Relaxed structures from a DFT study of C on Si's site near the interface of SiO2 on the polar faces of 4H-SiC

They can include metastable forms and reference structures, such as a clean host or a free molecule. Learned potentials proposed many of the starting structures, and made any amorphous part.

A periodic cell (C92H8O63Si119, charge +2), relaxed in r2SCAN:
282
Lattice="11.0972 0 0 -0.4268 11.089 0 -0.8096 0.6209 25.9901" pbc="T T T"
O 9.675 5.71 0.364
C 4.137 4.627 0.51
C 8.377 9.311 0.535
C 4.993 1.656 0.648
C 3.227 7.628 0.639
C 10.927 0.14 0.704
C 8.009 1.109 0.734
C 1.959 2.376 0.748
C 7.129 3.946 0.741
C 1.119 5.262 0.747
C 0.201 8.255 0.726
C 2.365 10.554 0.732
C 10.107 3.021 0.791
C 5.363 9.822 0.765
C 6.202 6.843 0.861
C 8.037 8.152 1.083
Si 3.682 2.897 1.247
Si 2.856 5.846 1.191
Si 8.842 4.259 1.326
Si 5.779 5.09 1.337
Si -0.113 6.53 1.33
Si 1.944 8.812 1.328
Si 7.031 10.451 1.265
Si 1.531 0.668 1.368
Si 6.646 2.22 1.355
Si 0.698 3.553 1.411
Si 4.892 8.112 1.38
Si 10.13 9.556 1.351
Si 4.078 11.053 1.358
Si 9.695 1.355 1.495
C 7.426 7.256 1.747
C 2.777 5.836 3.123
C 1.49 0.655 3.241
C 6.624 2.153 3.225
C 3.643 2.886 3.163
C 8.776 4.376 3.182
C 5.738 5.078 3.212
C -0.256 6.547 3.167
C 7.775 7.253 3.24
C 4.875 8.079 3.237
C 1.909 8.799 3.204
C 10.005 9.507 3.202
C 7.059 10.302 3.166
C 4.056 11.031 3.229
C 9.636 1.376 3.315
C 0.655 3.593 3.265
Si 2.371 4.115 3.837
Si 4.463 6.335 3.846
Si 1.5 7.064 3.814
Si 9.556 7.779 3.822
Si 6.189 0.426 3.863
Si 3.204 1.168 3.863
Si 0.24 1.881 3.927
Si 8.33 2.623 3.867
Si 5.32 3.364 3.866
Si 10.472 4.827 3.872
Si 7.435 5.534 3.883
Si 6.564 8.58 3.875
Si 3.607 9.309 3.876
Si 0.633 10.016 3.873
Si 8.742 10.746 3.89
C 6.183 0.41 5.743
C 8.316 2.632 5.741
C 5.322 3.367 5.748
C 2.358 4.116 5.731
C 10.453 4.843 5.739
C 7.452 5.573 5.746
C 4.464 6.337 5.732
C 1.484 7.062 5.706
C 9.575 7.792 5.707
C 6.591 8.565 5.744
C 3.193 1.163 5.753
C 0.215 1.888 5.786
C 3.607 9.299 5.756
C 0.622 10.019 5.753
C 8.733 10.746 5.758
Si 1.491 0.658 6.408
Si 9.593 1.388 6.384
Si 6.601 2.131 6.382
Si 3.621 2.881 6.4
Si 0.652 3.621 6.383
Si 8.743 4.35 6.38
Si 5.733 5.097 6.378
Si 2.764 5.837 6.382
Si -0.219 6.571 6.355
Si 7.867 7.316 6.362
Si 4.884 8.063 6.388
Si 1.906 8.788 6.385
Si 10.011 9.518 6.385
Si 7.025 10.276 6.407
Si 4.045 11.02 6.399
C 9.581 1.386 8.247
C 8.74 4.351 8.242
C 5.731 5.106 8.246
C -0.213 6.579 8.225
C 7.867 7.326 8.227
C 1.484 0.662 8.285
C 6.592 2.122 8.254
C 3.618 2.88 8.285
C 0.648 3.624 8.251
C 2.76 5.84 8.271
C 4.889 8.061 8.268
C 1.908 8.789 8.267
C 10.013 9.524 8.263
C 7.021 10.277 8.285
C 4.042 11.017 8.284
Si 6.999 3.853 8.846
Si 9.166 6.109 8.831
Si 7.881 0.914 8.926
Si 4.889 1.648 8.949
Si 1.913 2.396 8.931
Si 10.045 3.1 8.857
Si 4.035 4.605 8.927
Si 1.054 5.344 8.912
Si 6.168 6.828 8.898
Si 3.19 7.562 8.924
Si 0.199 8.295 8.901
Si 8.3 9.04 8.909
Si 5.314 9.781 8.933
Si 2.336 10.517 8.92
Si -0.661 11.258 8.908
C 10.053 3.091 10.712
C 6.987 3.846 10.69
C 9.163 6.117 10.674
C 7.88 0.92 10.828
C 1.908 2.406 10.83
C 4.038 4.607 10.826
C 1.051 5.342 10.816
C 6.168 6.828 10.788
C 3.193 7.565 10.823
C 0.193 8.292 10.786
C 8.296 9.042 10.797
C 5.311 9.782 10.829
C 2.329 10.52 10.801
C -0.668 11.269 10.794
C 4.883 1.649 10.869
Si 8.734 4.352 11.114
Si 1.472 0.671 11.417
Si 5.772 5.09 11.402
Si -0.257 6.559 11.408
Si 7.883 7.297 11.402
Si 1.896 8.796 11.428
Si 10.014 9.539 11.405
Si 9.588 1.422 11.462
Si 6.608 2.162 11.464
Si 3.601 2.898 11.512
Si 0.605 3.62 11.466
Si 2.763 5.842 11.465
Si 4.902 8.059 11.477
Si 7.021 10.277 11.454
Si 4.022 10.996 11.49
C 8.738 4.338 12.836
C 1.474 0.675 13.271
C 5.813 5.08 13.279
C -0.287 6.534 13.306
C 7.899 7.271 13.297
C 1.875 8.795 13.298
C 10.013 9.557 13.271
C 7.018 10.28 13.341
C 9.583 1.451 13.433
C 6.618 2.177 13.391
C 0.564 3.626 13.414
C 2.78 5.857 13.367
C 4.917 8.054 13.416
C 4.016 10.98 13.407
C 3.581 2.918 13.473
Si 7.635 5.437 13.814
Si 8.355 2.878 13.895
Si 10.195 4.793 13.865
Si 4.551 6.298 13.937
Si 1.418 7.072 13.908
Si 9.594 7.815 13.865
Si 0.614 10.043 13.895
Si 8.728 10.777 13.943
Si 6.163 0.43 13.978
Si 3.158 1.144 13.979
Si 0.222 1.873 13.998
Si 5.346 3.413 13.977
Si 6.661 8.527 13.983
Si 3.552 9.216 14.043
Si 2.244 4.194 14.056
C 8.719 4.406 15.161
H 1.256 7.148 15.355
O 9.538 7.951 15.495
O 0.658 10.209 15.541
O 6.031 0.452 15.593
O 2.943 1.02 15.61
O 5.508 3.628 15.608
O 4.783 6.164 15.566
O 6.989 8.571 15.616
O 8.736 10.526 15.576
O 0.418 1.662 15.658
O 1.985 4.481 15.673
O 3.317 8.948 15.659
Si 1.511 0.543 16.232
H 8.7 4.449 16.248
Si 8.49 9.016 16.151
Si 5.177 4.916 16.537
H 10.384 1.774 17.075
Si 2.39 5.137 17.109
O 2.442 6.752 17.102
Si 3.067 8.252 17.119
Si 6.188 0.787 17.152
O 7.415 1.828 17.308
O 3.869 4.564 17.425
O 6.265 5.296 17.667
O 8.761 8.971 17.722
O 4.851 1.506 17.751
O 4.527 8.204 17.799
O 1.17 11.498 17.839
O 9.993 1.558 17.934
O 6.049 10.448 17.883
O 2.064 9.102 18.071
O 1.482 4.607 18.344
Si 8.585 2.178 18.365
O 8.715 3.793 18.558
Si 5.566 9.095 18.639
O 8.95 6.495 18.726
Si 1.444 10.318 18.94
Si 8.38 7.999 18.951
O 6.769 8.096 19.051
Si 4.536 2.264 19.154
Si 5.871 5.072 19.263
O 2.981 2.666 19.354
O 5.485 3.515 19.442
Si 8.687 5.098 19.516
O 8.14 1.445 19.746
Si 1.843 3.754 19.682
H 4.814 5.966 19.729
O 0.066 9.976 19.716
O 4.845 9.575 19.998
O 2.478 10.697 20.149
O 0.496 3.021 20.219
O 7.21 5.271 20.158
O 4.958 1.19 20.284
O 9.022 8.578 20.312
Si 4.024 10.795 20.633
O 9.766 4.886 20.709
O 2.315 4.747 20.921
Si 10.061 9.681 20.853
Si 8.642 1.167 21.239
Si -0.554 3.598 21.317
O 9.227 10.991 21.316
O 9.471 2.475 21.737
O 0.778 6.637 21.986
O 7.318 0.94 22.177
O -0.341 9.034 22.19
O 4.424 10.721 22.21
Si 1.554 5.235 22.267
O 0.358 4.149 22.578
Si 0.088 7.705 22.966
Si 5.591 11.514 22.996
O 2.547 5.51 23.542
O 9.821 7.086 23.738
O 5.303 1.516 23.93
O 1.209 7.978 24.116
O 6.163 10.493 24.124
O 4.221 3.723 24.217
O 8.787 10.47 24.2
O 9.834 2.123 24.292
O 8.758 4.601 24.27
O 2.486 10.143 24.337
O 0.08 11.287 24.287
O 2.685 1.625 24.369
O 5.139 6.028 24.379
O 4.092 8.249 24.398
O 6.914 8.149 24.463
Si 3.731 5.186 24.603
Si 7.429 9.717 24.656
Si 10.144 0.611 24.812
Si 4.142 2.229 24.755
Si 9.626 5.88 24.784
Si 2.544 8.595 24.791
Si 5.452 7.518 24.931
Si 1.577 11.345 24.875
Si 8.841 3.145 25.061
O 7.51 2.148 25.324
O 0.045 5.581 25.315
H 1.057 3.023 25.645
H 6.274 4.519 25.64
H -0.576 8.903 25.622
H 4.502 10.448 25.663

A periodic cell (C92H8O63Si119, charge +1, net moment 1 μB), relaxed in r2SCAN:
282
Lattice="11.0972 0 0 -0.4268 11.089 0 -0.8096 0.6209 25.9901" pbc="T T T"
O 9.658 5.649 0.33
C 4.156 4.68 0.5
C 8.166 9.001 0.502
C 4.969 1.67 0.626
C 6.259 7.021 0.579
C 3.207 7.628 0.604
C 10.842 0.04 0.731
C 7.988 1.049 0.717
C 1.941 2.359 0.749
C 7.138 3.955 0.712
C 0.156 8.226 0.737
C 5.297 9.861 0.745
C 2.322 10.546 0.732
C 10.095 2.981 0.799
C 1.086 5.26 0.772
C 7.547 7.71 1.003
Si 3.679 2.919 1.23
Si 2.841 5.857 1.185
Si 7.021 10.344 1.218
Si 6.64 2.208 1.32
Si 8.85 4.256 1.314
Si 5.86 5.22 1.26
Si 4.894 8.138 1.3
Si 1.901 8.799 1.314
Si 9.921 9.401 1.337
Si 4.038 11.069 1.341
Si 1.468 0.63 1.36
Si 0.684 3.537 1.412
Si -0.185 6.529 1.366
Si 9.669 1.304 1.492
C 8.241 7.3 2.055
C 3.661 2.896 3.15
C 2.807 5.833 3.123
C 1.494 0.648 3.238
C 6.638 2.151 3.201
C 8.803 4.366 3.184
C 5.798 5.123 3.164
C -0.206 6.534 3.226
C 4.924 8.065 3.185
C 1.926 8.785 3.198
C 10.011 9.478 3.232
C 7.072 10.278 3.15
C 4.061 11.032 3.216
C 9.639 1.355 3.318
C 0.668 3.581 3.271
C 7.935 7.266 3.446
Si 6.206 0.415 3.833
Si 3.213 1.17 3.844
Si 5.351 3.387 3.821
Si 2.388 4.115 3.826
Si 4.502 6.338 3.817
Si 1.534 7.05 3.821
Si 3.635 9.297 3.842
Si 0.245 1.869 3.921
Si 8.346 2.615 3.854
Si 10.497 4.82 3.886
Si 7.487 5.533 3.905
Si 9.657 7.779 3.949
Si 6.616 8.559 3.869
Si 0.637 10.007 3.857
Si 8.755 10.718 3.891
C 6.204 0.406 5.727
C 3.213 1.162 5.743
C 8.335 2.625 5.738
C 5.346 3.373 5.722
C 2.377 4.114 5.728
C 4.494 6.333 5.719
C 1.52 7.055 5.721
C 3.636 9.29 5.737
C 0.231 1.881 5.787
C 10.474 4.838 5.759
C 7.477 5.559 5.773
C 9.644 7.796 5.809
C 6.616 8.557 5.752
C 0.649 10.017 5.754
C 8.753 10.734 5.769
Si 1.512 0.654 6.399
Si 9.609 1.38 6.379
Si 6.619 2.129 6.362
Si 3.645 2.881 6.381
Si 0.672 3.614 6.381
Si 8.766 4.34 6.387
Si 5.758 5.094 6.373
Si 2.796 5.833 6.376
Si -0.175 6.561 6.39
Si 7.902 7.312 6.375
Si 4.911 8.057 6.378
Si 1.934 8.785 6.376
Si 10.047 9.524 6.414
Si 7.043 10.269 6.401
Si 4.067 11.015 6.377
C 6.609 2.119 8.245
C 5.749 5.102 8.248
C 7.888 7.322 8.243
C 1.504 0.659 8.284
C 9.6 1.383 8.25
C 3.641 2.877 8.277
C 0.67 3.617 8.255
C 8.761 4.344 8.254
C 2.784 5.833 8.273
C -0.182 6.567 8.256
C 4.908 8.056 8.266
C 1.93 8.786 8.267
C 10.037 9.531 8.288
C 7.038 10.274 8.286
C 4.06 11.012 8.273
Si 7.016 3.848 8.843
Si 9.188 6.104 8.838
Si 7.897 0.911 8.918
Si 4.908 1.643 8.936
Si 1.936 2.39 8.924
Si 10.066 3.095 8.858
Si 4.056 4.599 8.923
Si 1.08 5.334 8.92
Si 6.186 6.823 8.897
Si 3.21 7.557 8.92
Si 0.222 8.292 8.907
Si 8.319 9.04 8.912
Si 5.331 9.777 8.925
Si 2.356 10.513 8.912
Si -0.64 11.26 8.913
C 10.069 3.088 10.716
C 7.001 3.842 10.691
C 9.179 6.113 10.683
C 7.894 0.918 10.826
C 1.926 2.402 10.829
C 4.054 4.602 10.828
C 1.07 5.335 10.825
C 6.182 6.824 10.791
C 3.208 7.561 10.823
C 0.21 8.289 10.794
C 8.31 9.04 10.803
C 5.325 9.778 10.827
C 2.344 10.517 10.799
C -0.651 11.269 10.801
C 4.898 1.644 10.865
Si 8.749 4.347 11.114
Si 1.489 0.668 11.415
Si 5.786 5.086 11.401
Si -0.241 6.555 11.409
Si 7.897 7.294 11.403
Si 1.912 8.793 11.425
Si 10.028 9.537 11.405
Si 9.602 1.42 11.461
Si 6.621 2.158 11.46
Si 3.617 2.893 11.508
Si 0.621 3.614 11.464
Si 2.78 5.837 11.465
Si 4.915 8.055 11.474
Si 7.034 10.275 11.451
Si 4.035 10.992 11.484
C 8.748 4.334 12.837
C 1.485 0.672 13.271
C 5.824 5.077 13.282
C -0.276 6.53 13.31
C 7.909 7.268 13.299
C 1.886 8.793 13.297
C 10.023 9.553 13.273
C 7.027 10.278 13.34
C 9.592 1.448 13.433
C 6.628 2.174 13.392
C 0.575 3.62 13.412
C 2.792 5.854 13.368
C 4.926 8.052 13.417
C 4.024 10.977 13.405
C 3.591 2.913 13.473
Si 7.646 5.434 13.814
Si 8.365 2.874 13.895
Si 10.206 4.788 13.864
Si 4.56 6.296 13.936
Si 1.43 7.07 13.906
Si 9.604 7.812 13.866
Si 0.623 10.04 13.892
Si 8.737 10.775 13.94
Si 6.17 0.427 13.975
Si 3.167 1.14 13.979
Si 0.231 1.87 13.994
Si 5.355 3.41 13.977
Si 6.669 8.525 13.979
Si 3.56 9.214 14.042
Si 2.253 4.19 14.053
C 8.731 4.402 15.163
H 1.267 7.149 15.351
O 9.543 7.951 15.498
O 0.661 10.205 15.538
O 6.027 0.449 15.589
O 2.945 1.014 15.612
O 5.51 3.627 15.609
O 4.782 6.163 15.568
O 6.992 8.571 15.614
O 8.741 10.525 15.574
O 0.421 1.66 15.656
O 1.982 4.477 15.668
O 3.313 8.947 15.658
Si 8.491 9.016 16.147
Si 1.51 0.539 16.229
H 8.712 4.445 16.249
Si 5.17 4.912 16.537
Si 6.168 0.796 17.147
H 10.371 1.777 17.069
Si 2.38 5.132 17.106
O 2.432 6.747 17.1
Si 3.043 8.252 17.116
O 7.4 1.831 17.3
O 3.859 4.559 17.421
O 4.832 1.531 17.728
O 6.251 5.295 17.671
O 8.75 8.976 17.718
O 4.496 8.211 17.806
O 1.152 11.495 17.836
O 9.976 1.563 17.926
O 6.015 10.459 17.887
O 2.022 9.094 18.057
O 1.463 4.603 18.334
Si 8.568 2.185 18.36
O 8.694 3.801 18.541
Si 5.539 9.102 18.642
O 8.924 6.498 18.714
Si 8.354 8.002 18.942
Si 1.41 10.308 18.937
O 6.742 8.095 19.028
Si 4.51 2.269 19.142
Si 5.851 5.072 19.266
O 2.956 2.674 19.351
O 5.46 3.518 19.445
Si 8.666 5.101 19.506
O 8.117 1.461 19.738
Si 1.814 3.759 19.684
H 4.795 5.97 19.728
O 0.032 9.973 19.714
O 4.825 9.571 20.006
O 2.451 10.684 20.136
O 4.932 1.179 20.249
O 0.468 3.02 20.215
O 7.191 5.271 20.155
O 8.98 8.585 20.302
Si 3.993 10.793 20.629
O 9.747 4.887 20.691
O 2.276 4.763 20.912
Si 10.017 9.686 20.851
Si 8.602 1.177 21.239
Si -0.584 3.599 21.316
O 9.19 11.003 21.297
O 9.436 2.484 21.733
O 0.722 6.651 21.956
O 7.269 0.951 22.151
O -0.411 9.03 22.185
O 4.372 10.745 22.201
Si 1.507 5.259 22.257
O 0.325 4.159 22.568
Si 0.008 7.692 22.956
Si 5.538 11.549 22.989
O 2.477 5.551 23.533
O 9.764 7.028 23.707
O 5.243 1.598 23.857
O 1.098 7.983 24.118
O 6.072 10.561 24.137
O 4.081 3.728 24.193
O 3.933 8.191 24.172
O 6.774 8.176 24.167
O 8.678 10.447 24.228
O 9.822 2.07 24.303
O 8.77 4.546 24.257
O 5.083 6.008 24.266
O 2.421 10.138 24.319
O 0.009 11.225 24.309
O 2.624 1.601 24.365
Si 3.673 5.21 24.582
Si 4.074 2.236 24.735
Si 5.343 7.551 24.692
Si 2.462 8.582 24.742
Si 7.297 9.686 24.653
Si 9.615 5.838 24.782
Si 9.641 11.635 24.845
Si 1.509 11.325 24.88
Si 8.836 3.102 25.067
O 7.492 2.122 25.312
O 0.036 5.587 25.327
H 1.032 3.013 25.646
H 6.314 4.535 25.607
H -0.638 8.849 25.633
H 4.458 10.485 25.641

A periodic cell (C92H8O63Si119, charge -1, net moment 1 μB), relaxed in r2SCAN:
282
Lattice="11.0972 0 0 -0.4268 11.089 0 -0.8096 0.6209 25.9901" pbc="T T T"
C 4.053 4.713 0.499
C 4.911 1.682 0.643
C 6.244 7.004 0.617
C 3.159 7.662 0.6
C 8.152 8.939 0.626
C 7.934 1.087 0.72
C 0.922 5.353 0.744
C 2.277 10.591 0.748
C 10.775 0.148 0.772
C 1.847 2.421 0.766
C 9.94 3.189 0.841
C 7.015 3.962 0.784
C 0.131 8.334 0.762
C 5.265 9.87 0.758
C 7.65 7.513 0.955
Si 3.604 2.948 1.225
Si 2.705 5.9 1.172
Si 10.538 6.638 1.248
Si 7.007 10.338 1.227
Si 6.585 2.226 1.341
Si 5.764 5.237 1.275
Si 4.874 8.128 1.291
Si 1.849 8.829 1.317
Si 3.999 11.08 1.345
Si 1.415 0.686 1.374
Si 0.569 3.642 1.396
Si 9.902 9.476 1.352
Si 9.589 1.443 1.504
Si 8.622 4.553 1.517
C 8.546 6.679 1.769
C 2.777 5.845 3.121
C 6.599 2.14 3.231
C 3.623 2.904 3.156
C 5.759 5.122 3.191
C -0.189 6.544 3.241
C 4.915 8.06 3.178
C 1.915 8.796 3.209
C 9.999 9.489 3.244
C 7.053 10.28 3.152
C 4.034 11.034 3.224
C 1.464 0.666 3.255
C 9.601 1.373 3.336
C 0.622 3.607 3.277
C 8.042 7.153 3.256
C 8.736 4.305 3.354
Si 6.68 8.488 3.73
Si 6.18 0.402 3.832
Si 3.185 1.177 3.84
Si 5.319 3.387 3.825
Si 2.344 4.13 3.811
Si 4.469 6.336 3.804
Si 1.494 7.048 3.806
Si 3.627 9.293 3.831
Si 0.211 1.894 3.916
Si 8.306 2.601 3.91
Si 10.461 4.853 3.897
Si 7.465 5.539 3.927
Si 9.663 7.753 3.908
Si 0.622 10.011 3.853
Si 8.741 10.724 3.874
C 6.185 0.392 5.734
C 3.195 1.161 5.75
C 5.324 3.366 5.738
C 2.355 4.115 5.732
C 4.472 6.327 5.718
C 1.511 7.059 5.731
C 6.635 8.522 5.676
C 3.63 9.285 5.736
C 0.209 1.884 5.796
C 8.306 2.602 5.791
C 10.455 4.838 5.787
C 7.448 5.562 5.801
C 9.623 7.793 5.796
C 0.638 10.016 5.76
C 8.743 10.734 5.766
Si 4.917 8.048 6.333
Si 1.493 0.654 6.389
Si 9.591 1.372 6.384
Si 6.595 2.114 6.37
Si 3.623 2.881 6.374
Si 0.651 3.617 6.377
Si 8.743 4.335 6.385
Si 5.737 5.092 6.37
Si 2.777 5.835 6.366
Si -0.19 6.564 6.374
Si 7.896 7.304 6.356
Si 1.925 8.78 6.364
Si 10.032 9.515 6.394
Si 7.036 10.244 6.358
Si 4.051 11.008 6.367
C 7.879 7.318 8.241
C 4.907 8.051 8.246
C 1.492 0.656 8.287
C 9.591 1.373 8.261
C 6.589 2.109 8.259
C 3.625 2.872 8.282
C 0.658 3.613 8.263
C 8.746 4.338 8.266
C 5.733 5.095 8.255
C 2.773 5.829 8.276
C -0.194 6.567 8.257
C 1.923 8.784 8.268
C 10.028 9.525 8.285
C 7.028 10.259 8.267
C 4.048 11.006 8.274
Si 7.003 3.841 8.839
Si 9.178 6.1 8.829
Si 7.885 0.898 8.903
Si 4.892 1.636 8.93
Si 1.922 2.386 8.918
Si 10.053 3.09 8.853
Si 4.042 4.595 8.916
Si 1.068 5.333 8.91
Si 6.179 6.818 8.882
Si 3.206 7.554 8.9
Si 0.214 8.288 8.896
Si 8.311 9.032 8.896
Si 5.323 9.769 8.904
Si 2.345 10.508 8.903
Si -0.65 11.252 8.907
C 10.061 3.081 10.718
C 6.993 3.834 10.694
C 9.172 6.107 10.682
C 7.887 0.908 10.823
C 1.918 2.396 10.831
C 4.046 4.596 10.829
C 1.063 5.33 10.825
C 6.176 6.818 10.787
C 3.205 7.556 10.816
C 0.205 8.284 10.793
C 8.306 9.034 10.799
C 5.32 9.771 10.819
C 2.338 10.512 10.799
C -0.656 11.262 10.803
C 4.889 1.637 10.867
Si 8.742 4.341 11.105
Si 1.483 0.662 11.408
Si 6.614 2.15 11.449
Si 5.779 5.08 11.391
Si -0.247 6.55 11.4
Si 7.891 7.288 11.39
Si 1.908 8.787 11.415
Si 10.023 9.53 11.397
Si 7.029 10.266 11.438
Si 9.596 1.411 11.451
Si 3.61 2.888 11.499
Si 0.614 3.609 11.456
Si 2.774 5.833 11.453
Si 4.911 8.049 11.459
Si 4.031 10.985 11.473
C 8.745 4.328 12.832
C 1.484 0.665 13.269
C 5.821 5.07 13.277
C -0.279 6.524 13.308
C 7.907 7.261 13.293
C 1.885 8.786 13.294
C 10.022 9.547 13.272
C 7.026 10.268 13.332
C 9.589 1.441 13.434
C 6.626 2.165 13.389
C 0.572 3.615 13.413
C 2.79 5.849 13.364
C 4.924 8.045 13.409
C 4.026 10.969 13.402
C 3.589 2.909 13.467
Si 7.643 5.427 13.806
Si 8.362 2.868 13.888
Si 10.202 4.782 13.858
Si 4.558 6.289 13.926
Si 1.428 7.063 13.9
Si 9.602 7.805 13.858
Si 0.624 10.034 13.887
Si 8.735 10.767 13.934
Si 6.174 0.416 13.966
Si 3.169 1.135 13.964
Si 0.23 1.863 13.991
Si 5.353 3.402 13.967
Si 2.252 4.185 14.044
Si 6.666 8.517 13.968
Si 3.562 9.206 14.034
C 8.726 4.396 15.158
H 1.268 7.142 15.347
O 9.539 7.94 15.492
O 0.673 10.202 15.537
O 6.058 0.421 15.585
O 2.96 1.016 15.598
O 5.511 3.617 15.602
O 4.786 6.157 15.56
O 6.987 8.559 15.605
O 8.737 10.514 15.57
O 0.429 1.653 15.656
O 1.99 4.474 15.662
O 3.325 8.936 15.655
Si 8.485 9.004 16.139
Si 1.53 0.538 16.219
H 8.706 4.438 16.244
Si 5.178 4.906 16.525
Si 6.202 0.756 17.143
H 10.383 1.747 17.085
Si 2.389 5.125 17.1
O 2.437 6.741 17.103
Si 3.066 8.242 17.113
O 7.432 1.789 17.314
O 3.87 4.559 17.413
O 4.862 1.483 17.716
O 6.263 5.281 17.659
O 8.742 8.961 17.709
O 4.525 8.18 17.794
O 1.211 11.504 17.821
O 9.998 1.535 17.947
O 6.045 10.42 17.885
O 2.067 9.1 18.059
O 1.48 4.575 18.32
Si 8.59 2.164 18.38
O 8.708 3.786 18.506
Si 5.555 9.072 18.648
O 8.93 6.486 18.702
Si 8.373 7.993 18.946
Si 1.45 10.321 18.932
O 6.761 8.076 19.05
Si 4.53 2.224 19.125
O 2.968 2.605 19.277
Si 5.864 5.042 19.254
O 5.464 3.488 19.414
Si 8.684 5.08 19.486
O 0.031 10.02 19.631
Si 1.856 3.707 19.655
H 4.815 5.942 19.721
O 8.141 1.477 19.773
O 4.82 9.544 19.994
O 7.209 5.231 20.136
O 4.954 1.152 20.246
O 0.501 3 20.197
O 2.473 10.671 20.156
O 9.029 8.589 20.281
O 9.779 4.866 20.645
Si 4.023 10.771 20.66
Si 10.069 9.703 20.815
O 2.407 4.668 20.865
Si 8.637 1.179 21.279
Si -0.535 3.607 21.307
O 9.217 10.994 21.291
O 9.505 2.476 21.741
O 1.015 6.713 21.733
O -0.239 9.052 22.066
O 7.304 0.952 22.186
Si 1.631 5.271 22.169
O 4.456 10.713 22.212
O 0.398 4.231 22.493
Si 0.19 7.664 22.759
Si 5.572 11.556 23.052
O 9.976 6.844 23.256
O 2.529 5.543 23.48
O 5.194 1.61 23.826
O 1.165 7.94 24.017
O 4.096 3.746 24.228
O 8.797 4.596 24.157
O 6.719 8.245 24.167
O 3.934 8.256 24.208
O 5.056 6.042 24.268
O 2.331 10.163 24.313
O 8.646 10.499 24.306
O 6.095 10.639 24.252
O -0.051 11.332 24.331
O 2.601 1.627 24.364
O 9.754 2.164 24.373
Si 3.663 5.227 24.605
Si 9.684 5.937 24.568
Si 5.328 7.573 24.739
Si 2.442 8.609 24.747
Si 4.052 2.25 24.755
Si 7.29 9.692 24.768
Si 10.009 0.639 24.901
Si 1.454 11.37 24.901
Si 8.764 3.251 25.097
O 7.426 2.22 25.319
O 0.029 5.591 25.289
H 0.951 3.061 25.662
H 6.297 4.576 25.684
O 8.934 6.786 25.702
H -0.682 8.957 25.656
H 4.427 10.495 25.656
